Relaxed structures: P-3m1 La2O2S(0001) on Cmce LaOS(111)

8 cells of La2O2S(0001) on 2 of LaOS(111), with [11-20] along [01-1]; the film is strained by +3.6% and −1.2% in the plane and −0.9% along its normal. The learned potential PET-MAD placed the film on the substrate, for up to three pairs of terminations. DFT then relaxed up to 6 Å on each side of the interface, with the rest of the substrate held and the rest of the film rigid, and the same atoms of each slab alone.

The interface (88 La, 88 O and 64 S atoms), relaxed in r2SCAN+rVV10:
240
Lattice="-2.4298 8.0192 0 -12.0303 -8.0192 0 0 0 53.76" pbc="T T F"
S -13.423 0.34 7.03
S -6.193 0.34 7.03
La -7.734 -2.243 7.61
La -8.928 1.607 7.619
La -1.698 1.607 7.619
La -2.933 5.776 7.61
O -7.926 -4.58 7.786
O -9.335 -0.622 7.841
O -2.106 -0.622 7.841
O -3.125 3.44 7.786
S -11.708 -4.622 8.763
S -12.315 -2.611 8.774
S -5.085 -2.611 8.774
S -6.907 3.397 8.763
S -13.338 0.362 9.127
S -6.109 0.362 9.127
O -8.47 -2.535 9.742
O -3.669 5.484 9.742
O -9.71 1.434 9.778
O -2.48 1.434 9.778
La -8.915 -4.865 9.944
La -4.115 3.155 9.944
La -10.157 -0.886 10.029
La -2.927 -0.886 10.029
La -7.989 1.983 11.35
La -0.758 1.983 11.35
La -6.758 -2.052 11.356
La -1.958 5.967 11.356
O -7.262 -4.353 11.647
O -2.462 3.666 11.647
S -11.165 -3.38 11.659
O -8.426 -0.373 11.696
O -1.196 -0.373 11.696
S -6.365 4.639 11.659
S -9.963 -6.288 12.662
S -11.787 -0.273 12.659
S -4.556 -0.273 12.659
S -5.163 1.731 12.662
O -8.488 1.843 13.637
O -1.258 1.843 13.637
S -10.572 -3.188 13.658
O -7.246 -2.207 13.681
S -5.771 4.831 13.658
O -2.446 5.812 13.681
La -7.724 -4.517 14.015
La -8.939 -0.507 14.015
La -1.709 -0.507 14.015
La -2.924 3.503 14.015
La -11.595 -5.689 15.299
La -12.81 -1.68 15.299
La -5.58 -1.68 15.299
La -6.795 2.33 15.299
O -7.273 0.02 15.633
O -0.043 0.02 15.633
S -11.178 1.001 15.656
S -3.948 1.001 15.656
O -8.461 3.99 15.677
O -1.231 3.99 15.677
S -9.357 -3.918 16.652
S -9.963 -1.914 16.655
S -4.556 4.102 16.652
S -5.163 6.105 16.655
O -13.288 -1.803 17.63
O -6.058 -1.803 17.63
O -12.047 -5.852 17.674
S -10.572 1.186 17.651
S -3.342 1.186 17.651
O -7.246 2.167 17.674
La -6.51 -4.152 18.008
La -7.724 -0.143 18.008
La -0.494 -0.143 18.008
La -1.709 3.867 18.008
La -10.38 -5.325 19.292
La -11.595 -1.315 19.292
La -4.365 -1.315 19.292
La -5.58 2.694 19.292
O -12.073 -3.625 19.627
S -8.748 -2.644 19.649
O -7.273 4.394 19.627
S -3.948 5.375 19.649
O -13.261 0.345 19.67
O -6.032 0.345 19.67
S -9.357 0.456 20.645
S -2.127 0.456 20.645
S -9.963 2.46 20.648
S -2.733 2.46 20.648
O -10.848 -5.607 21.594
O -6.168 2.667 21.616
S -8.211 -2.439 21.697
O -12.065 -1.622 21.679
O -4.881 -1.347 21.656
S -3.434 5.506 21.705
La -12.583 -3.903 21.93
La -13.753 0.078 21.891
La -6.56 0.276 21.911
La -7.831 4.36 21.872
La -9.155 -5.285 23.323
O -10.832 -3.624 23.541
O -12.033 0.482 23.547
La -4.728 3.308 23.549
La -10.45 -1.306 23.561
La -3.366 -0.731 23.647
O -4.98 0.958 23.619
O -6.364 4.973 23.624
S -8.532 1.89 23.835
S -1.025 1.607 23.921
S -7.635 -1.6 24.532
S -2.336 4.518 24.619
S -3.464 6.162 25.308
S -8.124 -3.386 25.527
La -5.18 -3.297 25.615
La -13.184 -0.111 25.602
La -11.738 -4.212 25.664
O -11.483 -1.794 25.709
La -6.268 0.817 25.653
O -4.638 -0.94 25.827
S -9.179 1.829 25.844
O -5.832 3.125 25.797
S -1.677 1.11 25.884
O -10.259 -5.941 26.039
O -5.092 -2.986 27.9
O -13.046 -0.468 27.908
O -6.227 1.052 27.939
O -11.817 -4.359 27.978
O -3.564 4.231 28.149
O -9.023 -1.543 28.201
O -2.394 0.231 28.193
O -10.256 2.39 28.266
La -10.042 -6.135 28.519
La -11.236 -2.063 28.502
La -4.491 -0.592 28.458
La -5.689 3.454 28.459
La -3.18 6.608 28.605
La -7.415 -3.35 28.69
La -8.579 0.671 28.725
La -1.947 2.643 28.655
S -12.219 -6.992 30.508
S -9.588 -3.943 30.526
S -13.437 -2.959 30.509
S -6.77 -1.043 30.522
S -10.8 0.048 30.534
S -4.124 1.921 30.505
S -7.982 2.986 30.53
S -5.34 5.903 30.483
La -11.747 -4.678 32.439
La -5.111 -2.696 32.439
La -9.041 -1.672 32.446
La -12.965 -0.671 32.44
La -2.414 0.313 32.433
La -6.324 1.318 32.439
La -10.255 2.34 32.444
La -3.627 4.321 32.434
O -10.055 -6.367 33.065
O -7.351 -3.36 33.065
O -11.27 -2.358 33.065
O -4.647 -0.353 33.065
O -8.566 0.65 33.065
O -1.943 2.654 33.065
O -5.862 3.657 33.065
O -3.158 6.664 33.065
O -11.723 -4.684 34.83
O -5.101 -2.679 34.83
O -9.02 -1.677 34.83
O -12.938 -0.674 34.83
O -2.397 0.328 34.83
O -6.316 1.33 34.83
O -10.234 2.333 34.83
O -3.612 4.338 34.83
La -10.036 -6.362 35.454
La -7.332 -3.354 35.454
La -11.251 -2.352 35.454
La -4.628 -0.347 35.454
La -8.547 0.655 35.454
La -1.924 2.66 35.454
La -5.843 3.662 35.454
La -3.139 6.67 35.454
S -12.242 -7.03 37.381
S -9.539 -4.023 37.381
S -13.457 -3.02 37.381
S -6.835 -1.016 37.381
S -10.754 -0.013 37.381
S -4.131 1.992 37.381
S -8.05 2.994 37.381
S -5.346 6.001 37.381
La -11.745 -4.69 39.306
La -5.122 -2.685 39.306
La -9.041 -1.683 39.306
La -12.96 -0.68 39.306
La -2.418 0.322 39.306
La -6.337 1.325 39.306
La -10.256 2.327 39.306
La -3.633 4.332 39.306
O -10.055 -6.367 39.932
O -7.351 -3.36 39.932
O -11.27 -2.358 39.932
O -4.647 -0.353 39.932
O -8.566 0.65 39.932
O -1.943 2.654 39.932
O -5.862 3.657 39.932
O -3.158 6.664 39.932
O -11.723 -4.684 41.697
O -5.101 -2.679 41.697
O -9.02 -1.677 41.697
O -12.938 -0.674 41.697
O -2.397 0.328 41.697
O -6.316 1.33 41.697
O -10.234 2.333 41.697
O -3.612 4.338 41.697
La -10.037 -6.363 42.319
La -7.333 -3.355 42.319
La -11.252 -2.353 42.319
La -4.63 -0.348 42.319
La -8.548 0.654 42.319
La -1.926 2.659 42.319
La -5.844 3.661 42.319
La -3.141 6.669 42.319
S -12.246 -7.029 44.264
S -9.542 -4.022 44.264
S -13.461 -3.02 44.264
S -6.838 -1.015 44.264
S -10.757 -0.013 44.264
S -4.135 1.992 44.264
S -8.053 2.995 44.264
S -5.349 6.002 44.264
La -11.749 -4.69 46.214
La -5.127 -2.685 46.214
La -9.046 -1.683 46.214
La -12.964 -0.68 46.214
La -2.423 0.322 46.214
La -6.342 1.325 46.214
La -10.26 2.327 46.214
La -3.638 4.332 46.214
O -10.027 -6.361 46.767
O -7.323 -3.354 46.767
O -11.241 -2.352 46.767
O -4.619 -0.347 46.767
O -8.538 0.656 46.767
O -1.915 2.66 46.767
O -5.834 3.663 46.767
O -3.13 6.67 46.767

The strained slab of P-3m1 La2O2S(0001) alone (48 La, 48 O and 24 S atoms), relaxed in r2SCAN+rVV10:
120
Lattice="-2.4298 8.0192 0 -12.0303 -8.0192 0 0 0 32" pbc="T T F"
O -11.742 -4.701 6.644
O -5.119 -2.696 6.644
O -9.038 -1.694 6.644
O -12.957 -0.691 6.644
O -2.415 0.311 6.644
O -6.334 1.314 6.644
O -10.253 2.316 6.644
O -3.63 4.321 6.644
La -10.021 -6.366 7.197
La -7.317 -3.358 7.197
La -11.235 -2.356 7.197
La -4.613 -0.351 7.197
La -8.531 0.651 7.197
La -1.909 2.656 7.197
La -5.828 3.658 7.197
La -3.124 6.666 7.197
S -12.232 -7.037 9.128
S -9.528 -4.03 9.128
S -13.447 -3.028 9.128
S -6.824 -1.023 9.128
S -10.743 -0.02 9.128
S -4.12 1.984 9.128
S -8.039 2.987 9.128
S -5.335 5.994 9.128
La -11.74 -4.7 11.054
La -5.117 -2.695 11.054
La -9.036 -1.692 11.054
La -12.955 -0.69 11.054
La -2.413 0.312 11.054
La -6.332 1.315 11.054
La -10.251 2.317 11.054
La -3.628 4.322 11.054
O -10.053 -6.378 11.684
O -7.349 -3.37 11.684
O -11.268 -2.368 11.684
O -4.646 -0.363 11.684
O -8.564 0.639 11.684
O -1.942 2.644 11.684
O -5.86 3.646 11.684
O -3.157 6.654 11.684
O -11.722 -4.694 13.449
O -5.099 -2.69 13.449
O -9.018 -1.687 13.449
O -12.937 -0.685 13.449
O -2.396 0.318 13.449
O -6.314 1.32 13.449
O -10.233 2.322 13.449
O -3.61 4.327 13.449
La -10.034 -6.372 14.074
La -7.331 -3.365 14.074
La -11.249 -2.362 14.074
La -4.627 -0.357 14.074
La -8.546 0.645 14.074
La -1.923 2.65 14.074
La -5.842 3.652 14.074
La -3.138 6.659 14.074
S -12.241 -7.04 16
S -9.537 -4.033 16
S -13.456 -3.031 16
S -6.833 -1.026 16
S -10.752 -0.024 16
S -4.129 1.981 16
S -8.048 2.984 16
S -5.344 5.991 16
La -11.743 -4.7 17.925
La -5.121 -2.695 17.925
La -9.039 -1.693 17.925
La -12.958 -0.69 17.925
La -2.417 0.312 17.925
La -6.335 1.314 17.925
La -10.254 2.317 17.925
La -3.632 4.322 17.925
O -10.053 -6.378 18.551
O -7.349 -3.37 18.551
O -11.268 -2.368 18.551
O -4.646 -0.363 18.551
O -8.564 0.639 18.551
O -1.942 2.644 18.551
O -5.86 3.646 18.551
O -3.157 6.654 18.551
O -11.722 -4.694 20.316
O -5.099 -2.69 20.316
O -9.018 -1.687 20.316
O -12.937 -0.685 20.316
O -2.396 0.318 20.316
O -6.314 1.32 20.316
O -10.233 2.322 20.316
O -3.61 4.327 20.316
La -10.036 -6.373 20.938
La -7.332 -3.366 20.938
La -11.251 -2.363 20.938
La -4.628 -0.358 20.938
La -8.547 0.644 20.938
La -1.924 2.649 20.938
La -5.843 3.651 20.938
La -3.139 6.658 20.938
S -12.245 -7.04 22.883
S -9.541 -4.032 22.883
S -13.459 -3.03 22.883
S -6.837 -1.025 22.883
S -10.756 -0.023 22.883
S -4.133 1.982 22.883
S -8.052 2.984 22.883
S -5.348 5.992 22.883
La -11.748 -4.7 24.834
La -5.125 -2.695 24.834
La -9.044 -1.693 24.834
La -12.963 -0.691 24.834
La -2.421 0.312 24.834
La -6.34 1.314 24.834
La -10.259 2.317 24.834
La -3.636 4.321 24.834
O -10.025 -6.371 25.386
O -7.321 -3.364 25.386
O -11.24 -2.362 25.386
O -4.617 -0.357 25.386
O -8.536 0.645 25.386
O -1.913 2.65 25.386
O -5.832 3.653 25.386
O -3.128 6.66 25.386
